Relaxed structures from a DFT study of gaseous GaCl3(NMe3); name: trichloro(trimethylamine)gallium

They can include metastable forms and fragments. An ion may have rearranged or come apart. Learned potentials proposed many of the starting structures.

The neutral form of GaCl3(NMe3) (3 C, 3 Cl, 1 Ga, 9 H and 1 N atoms, singlet), relaxed in ωB97X-D3(BJ):
17
pbc="F F F"
Ga -0.964 1.154 -1.121
Cl 0.571 2.01 -2.374
Cl -2.331 -0.177 -2.129
Cl -1.881 2.527 0.269
C -0.859 -0.783 1.016
N 0.089 -0.106 0.103
C 0.793 -1.104 -0.734
C 1.066 0.691 0.879
H -0.312 -1.465 1.687
H -1.391 -0.027 1.609
H -1.588 -1.35 0.423
H 0.055 -1.665 -1.322
H 1.474 -0.583 -1.419
H 1.364 -1.795 -0.093
H 1.743 1.206 0.186
H 0.527 1.438 1.476
H 1.645 0.029 1.544

The cation of GaCl3(NMe3) (3 C, 3 Cl, 1 Ga, 9 H and 1 N atoms, charge +1, doublet), relaxed in ωB97X-D3(BJ):
17
pbc="F F F"
Ga -0.255 2.894 1.878
Cl -0.737 4.413 3.213
Cl -1.336 1.057 1.804
Cl 1.332 2.972 0.477
C 1.377 -0.839 0.056
N 0.065 -0.854 -0.544
C -0.271 0.113 -1.563
C -0.884 -1.88 -0.181
H 2.126 -1.039 -0.732
H 1.571 0.171 0.454
H 1.446 -1.595 0.847
H 0.523 0.864 -1.652
H -1.227 0.59 -1.295
H -0.408 -0.421 -2.521
H -1.845 -1.706 -0.678
H -1.008 -1.879 0.914
H -0.47 -2.861 -0.478

The anion of GaCl3(NMe3) (3 C, 3 Cl, 1 Ga, 9 H and 1 N atoms, charge -1, doublet), relaxed in ωB97X-D3(BJ):
17
pbc="F F F"
Ga -2.033 -0.657 -0.215
Cl -1.191 -2.785 -0.912
Cl -2.343 1.092 -1.829
Cl -2.341 -0.216 2.121
C 0.118 1.433 0.47
N 0.108 0.035 0.011
C 0.791 -0.065 -1.288
C 0.793 -0.815 0.997
H 1.161 1.788 0.588
H -0.407 1.499 1.432
H -0.406 2.056 -0.265
H 1.842 0.271 -1.193
H 0.764 -1.109 -1.628
H 0.265 0.56 -2.02
H 0.766 -1.857 0.654
H 1.845 -0.487 1.118
H 0.269 -0.744 1.959
